Relaxed structures: In0.125Ga0.875As/In0.4375Al0.5625P on In0.125Ga0.875As(001)

Each layer is strained to the substrate's lattice, and an alloy is one quasirandom cell.

Bulk In0.4375Al0.5625P, strained in its (001) plane (9 Al, 7 In and 16 P atoms), relaxed in r2SCAN+rVV10:
32
Lattice="8.0681 0 0 0 8.0681 0 0 0 11.1405" pbc="T T T"
Al 4.066 4.062 0.75
In 8.03 4.07 0.751
Al 4.068 8.034 0.76
In 8.033 8.031 0.753
P 2.123 4.145 2.091
P 2.114 7.958 2.117
P 5.935 4.034 2.204
P 5.951 8.067 2.229
In 2.069 2.032 3.509
Al 6.004 2.032 3.516
Al 2.064 6.036 3.501
Al 6.004 6.035 3.509
P -0.001 5.952 4.736
P 7.962 2.115 4.847
P 4.035 6.05 4.873
P 4.149 2.016 4.985
Al 4.062 4.065 6.218
Al 8.033 4.068 6.202
Al 4.065 8.036 6.22
In 8.03 8.034 6.21
P 2.124 0.002 7.541
P 2.022 4.036 7.452
P 6.037 4.147 7.566
P 5.935 7.961 7.656
In 2.077 2.04 9.024
In 5.996 2.039 9.024
In 2.076 6.031 9.023
Al 6.004 6.034 9.026
P 7.965 6.051 10.329
P 0.004 2.017 10.444
P 4.151 6.039 10.533
P 4.038 2.023 10.648

A superlattice of the two layers (14 Al, 24 As, 20 Ga, 14 In and 24 P atoms), relaxed in r2SCAN:
96
Lattice="8.0681 0 0 0 8.0681 0 0 0 33.8348" pbc="T T T"
Ga 0.007 4.075 0.668
Ga 4.03 4.067 0.737
In 0.013 8.036 0.678
Ga 4.029 8.033 0.738
As 2.003 4.039 2.144
As 6.07 4.149 2.084
As 2.096 0.001 2.229
As 5.976 7.957 2.169
Ga 2.028 2.037 3.599
In 6.049 2.04 3.588
Ga 2.026 6.036 3.599
Ga 6.045 6.032 3.624
As 4.029 6.036 5.03
As 0.008 6.05 5.018
As 0.092 2.017 5.086
As 3.948 2.027 5.097
Ga 0.02 4.047 6.453
Ga 4.02 4.046 6.452
Ga 0.02 8.054 6.456
Ga 4.018 8.053 6.456
As 6.042 4.034 7.83
As 6.054 0 7.853
As 2.031 4.046 7.857
As 2.017 8.057 7.88
Ga 2.03 2.033 9.258
Ga 6.042 2.032 9.255
Ga 2.028 6.037 9.258
Ga 6.04 6.036 9.253
As 0.004 2.105 10.635
As 0.012 5.965 10.618
As 4.034 2.016 10.687
As 4.02 6.051 10.67
Ga 0.023 4.046 12.12
Ga 4.021 4.045 12.084
In 0.025 8.059 12.136
Ga 4.015 8.057 12.09
As 6.033 4.111 13.466
As 2.139 0.007 13.647
As 2.048 4.03 13.561
As 5.935 7.988 13.552
Ga 2.09 2.035 15.03
In 5.987 2.038 15.027
Ga 2.082 6.035 15.008
Ga 5.988 6.032 14.972
As 8.05 6.05 16.276
As 0.098 2.015 16.41
As 4.054 6.036 16.5
As 3.941 2.022 16.635
Al 4.03 4.066 17.97
In 8.057 4.076 17.955
Al 4.031 8.028 17.98
In 8.059 8.023 17.958
P 2.119 4.149 19.339
P 5.937 4.035 19.382
P 2.109 7.952 19.364
P 5.95 8.065 19.408
In 2.066 2.031 20.738
Al 6.001 2.032 20.707
Al 2.062 6.035 20.739
Al 6.001 6.034 20.701
P 8.054 5.951 21.947
P 7.949 2.115 22.053
P 4.044 6.049 22.084
P 4.158 2.016 22.192
Al 4.065 4.064 23.425
Al 8.026 4.066 23.407
Al 4.069 8.036 23.426
In 8.023 8.035 23.417
P 2.122 0.002 24.741
P 2.02 4.035 24.652
P 6.036 4.146 24.773
P 5.934 7.961 24.864
In 2.076 2.04 26.228
In 5.998 2.039 26.225
In 2.074 6.031 26.227
Al 6.005 6.034 26.226
P 7.961 6.049 27.532
P 0 2.017 27.649
P 4.155 6.039 27.731
P 4.041 2.022 27.847
Al 4.071 4.062 29.083
In 8.02 4.07 29.097
Al 4.073 8.034 29.096
In 8.025 8.03 29.096
P 2.127 4.147 30.408
P 2.118 7.957 30.437
P 5.944 0 30.584
P 5.925 4.035 30.558
In 2.073 2.034 31.814
Al 2.068 6.034 31.812
Al 5.995 2.035 31.872
Al 5.996 6.035 31.863
P 0.02 5.958 33.043
P 7.983 2.118 33.158
P 4.008 6.05 33.212
P 4.119 2.016 33.327
